Relaxed structures: P-6m2 WN(10-10) on P42/nmc ZrO2(001)

8 cells of WN(10-10) on 5 of ZrO2(001), with [1-213] along [120]; the film is strained by −0.1% and −1.6% in the plane and +1.0% along its normal. The learned potential PET-MAD placed the film on the substrate, for up to three pairs of terminations. DFT then relaxed up to 6 Å on each side of the interface, with the rest of the substrate held and the rest of the film rigid, and the same atoms of each slab alone.

The interface (40 N, 70 O, 40 W and 35 Zr atoms), relaxed in r2SCAN+rVV10:
185
Lattice="3.5958 7.1917 0 -7.1917 3.5958 0 0 0 44.8" pbc="T T F"
O -5.412 3.603 7.022
O -1.817 3.603 7.022
O 1.779 3.603 7.022
O -1.817 7.199 7.022
O 1.779 7.199 7.022
Zr -1.815 1.804 7.97
Zr -5.41 5.4 7.97
Zr -1.815 5.4 7.97
Zr 1.781 5.4 7.97
Zr -1.815 8.995 7.97
O -3.612 1.808 8.907
O -0.016 1.808 8.907
O -3.612 5.404 8.907
O -0.016 5.404 8.907
O -3.612 9 8.907
O -5.41 3.605 9.639
O -1.815 3.605 9.639
O 1.781 3.605 9.639
O -1.815 7.201 9.639
O 1.781 7.201 9.639
Zr -3.615 3.597 10.609
Zr -0.019 3.597 10.609
Zr -3.615 7.193 10.609
Zr -0.019 7.193 10.609
Zr 3.577 7.193 10.609
O -0.006 1.799 11.615
O -3.602 5.395 11.615
O -0.006 5.395 11.615
O -3.602 8.991 11.615
O -0.006 8.991 11.615
O -5.395 3.596 12.219
O -1.799 3.596 12.219
O 1.796 3.596 12.219
O -1.8 7.192 12.219
O 1.796 7.192 12.219
Zr -1.798 1.798 13.229
Zr -5.394 5.394 13.229
Zr -1.798 5.394 13.229
Zr 1.798 5.394 13.229
Zr -1.798 8.99 13.229
O -3.596 1.798 14.27
O 0 1.798 14.27
O -3.596 5.394 14.27
O 0 5.394 14.27
O -3.596 8.99 14.27
O -5.394 3.596 14.788
O -1.798 3.596 14.788
O 1.798 3.596 14.788
O -1.798 7.192 14.788
O 1.798 7.192 14.788
Zr 0 0 15.829
Zr -3.596 3.596 15.829
Zr 0 3.596 15.829
Zr -3.596 7.192 15.829
Zr 0 7.192 15.829
O -3.596 1.798 16.87
O 0 1.798 16.87
O -3.596 5.394 16.87
O 0 5.394 16.87
O -3.596 8.99 16.87
O -5.394 3.596 17.389
O -1.798 3.596 17.389
O 1.798 3.596 17.389
O -1.798 7.192 17.389
O 1.798 7.192 17.389
Zr -1.798 1.798 18.43
Zr -5.394 5.394 18.43
Zr -1.798 5.394 18.43
Zr 1.798 5.394 18.43
Zr -1.798 8.99 18.43
O 0 1.801 19.442
O -3.595 5.398 19.443
O 0 5.399 19.44
O -3.595 8.994 19.443
O -3.596 1.804 19.451
O -5.393 3.6 20.04
O -1.799 3.599 20.042
O 1.798 3.6 20.039
O -1.798 7.199 20.041
O 1.796 7.198 20.042
Zr 0 0.004 21.046
Zr -3.596 3.596 21.047
Zr 0.001 3.598 21.046
Zr -3.596 7.197 21.045
Zr 0 7.197 21.048
O -3.594 1.802 22.041
O 0.013 1.8 22.015
O -3.591 5.396 22.017
O -0.002 5.399 22.006
O -3.627 8.994 22.017
O -5.402 3.591 22.744
O -1.802 7.202 22.747
O -1.791 3.597 22.754
O 1.789 3.596 22.754
O 1.797 7.202 22.757
Zr -1.815 1.803 23.704
Zr -5.411 5.39 23.68
Zr -1.809 5.4 23.677
Zr 1.816 5.399 23.679
Zr -1.778 8.995 23.701
O -0.019 1.786 24.61
O -3.616 5.369 24.61
O 0.004 5.446 24.586
O -3.568 8.953 24.613
O -3.597 1.839 24.668
N -1.806 1.212 27.237
N -5.416 3.023 27.221
N -2.696 3.912 27.242
N -0.927 7.502 27.24
N 0.907 2.124 27.274
N -0.017 4.798 27.294
N 2.654 5.722 27.27
N -3.61 6.628 27.272
W -3.611 2.118 27.934
W -0.016 0.319 27.964
W -0.906 3.016 27.974
W 1.784 3.917 27.99
W -4.502 4.816 27.962
W -1.815 5.712 27.976
W 0.873 6.611 27.973
W -2.718 8.411 27.96
N -0.465 1.666 29.634
N -4.059 3.46 29.618
N -1.368 4.363 29.644
N -4.954 6.158 29.645
N -2.261 7.066 29.638
N 0.431 7.968 29.622
N -3.158 9.758 29.628
N 1.332 5.266 29.65
W -2.263 2.564 30.409
W 0.434 3.463 30.421
W -5.857 4.361 30.409
W -3.16 5.26 30.419
W -0.464 6.164 30.419
W 2.234 7.062 30.411
W -4.059 7.959 30.42
W -1.363 8.86 30.406
N -1.812 1.213 32.075
N 0.885 2.112 32.075
N -5.408 3.011 32.075
N -2.711 3.91 32.075
N -0.014 4.809 32.075
N 2.683 5.708 32.075
N -3.61 6.607 32.075
N -0.913 7.506 32.075
W -0.014 0.319 32.908
W -3.61 2.117 32.908
W -0.913 3.016 32.908
W 1.783 3.915 32.908
W -4.509 4.814 32.908
W -1.812 5.713 32.908
W 0.884 6.612 32.908
W -2.711 8.409 32.908
N -0.463 1.671 34.553
N -4.059 3.469 34.553
N -1.363 4.367 34.553
N 1.334 5.266 34.553
N -4.958 6.165 34.553
N -2.261 7.064 34.553
N 0.435 7.963 34.553
N -3.16 9.761 34.553
W -2.263 2.574 35.403
W 0.434 3.473 35.403
W -5.859 4.372 35.403
W -3.162 5.271 35.403
W -0.465 6.17 35.403
W 2.232 7.069 35.403
W -4.061 7.967 35.403
W -1.364 8.866 35.403
N -1.812 1.221 37.064
N 0.885 2.12 37.064
N -5.407 3.019 37.064
N -2.71 3.918 37.064
N -0.014 4.817 37.064
N 2.683 5.716 37.064
N -3.609 6.615 37.064
N -0.913 7.514 37.064
W -0.014 0.321 37.791
W -3.61 2.119 37.791
W -0.913 3.018 37.791
W 1.784 3.917 37.791
W -4.509 4.816 37.791
W -1.812 5.715 37.791
W 0.885 6.613 37.791
W -2.711 8.411 37.791

The strained slab of P-6m2 WN(10-10) alone (40 N and 40 W atoms), relaxed in r2SCAN+rVV10:
80
Lattice="3.5958 7.1917 0 -7.1917 3.5958 0 0 0 24" pbc="T T F"
N -1.815 1.226 6.72
N 0.882 2.125 6.72
N -5.411 3.024 6.72
N -2.714 3.923 6.72
N -0.017 4.822 6.72
N 2.68 5.721 6.72
N -3.613 6.62 6.72
N -0.916 7.519 6.72
W -0.017 0.326 7.435
W -3.613 2.124 7.435
W -0.916 3.023 7.435
W 1.781 3.922 7.435
W -4.512 4.821 7.435
W -1.815 5.72 7.435
W 0.882 6.619 7.435
W -2.714 8.417 7.435
N -0.466 1.674 9.102
N -4.062 3.472 9.102
N -1.365 4.371 9.102
N 1.331 5.27 9.102
N -4.961 6.169 9.102
N -2.264 7.068 9.102
N 0.433 7.967 9.102
N -3.163 9.765 9.102
W -2.264 2.572 9.882
W 0.433 3.471 9.882
W -5.86 4.37 9.882
W -3.163 5.269 9.882
W -0.466 6.168 9.882
W 2.231 7.067 9.882
W -4.062 7.966 9.882
W -1.365 8.865 9.882
N -1.815 1.222 11.543
N 0.882 2.121 11.543
N -5.411 3.02 11.543
N -2.714 3.919 11.543
N -0.017 4.818 11.543
N 2.68 5.717 11.543
N -3.613 6.616 11.543
N -0.916 7.514 11.543
W -0.017 0.327 12.376
W -3.613 2.125 12.376
W -0.916 3.024 12.376
W 1.78 3.923 12.376
W -4.512 4.822 12.376
W -1.815 5.721 12.376
W 0.881 6.62 12.376
W -2.714 8.418 12.376
N -0.466 1.679 14.021
N -4.062 3.477 14.021
N -1.365 4.376 14.021
N 1.332 5.275 14.021
N -4.961 6.174 14.021
N -2.264 7.073 14.021
N 0.433 7.972 14.021
N -3.163 9.77 14.021
W -2.266 2.582 14.871
W 0.431 3.481 14.871
W -5.862 4.38 14.871
W -3.165 5.279 14.871
W -0.468 6.178 14.871
W 2.229 7.077 14.871
W -4.064 7.976 14.871
W -1.367 8.875 14.871
N -1.814 1.23 16.532
N 0.882 2.128 16.532
N -5.41 3.027 16.532
N -2.713 3.926 16.532
N -0.017 4.825 16.532
N 2.68 5.724 16.532
N -3.612 6.623 16.532
N -0.915 7.522 16.532
W -0.017 0.329 17.259
W -3.613 2.127 17.259
W -0.916 3.026 17.259
W 1.781 3.925 17.259
W -4.512 4.824 17.259
W -1.815 5.723 17.259
W 0.882 6.622 17.259
W -2.714 8.42 17.259
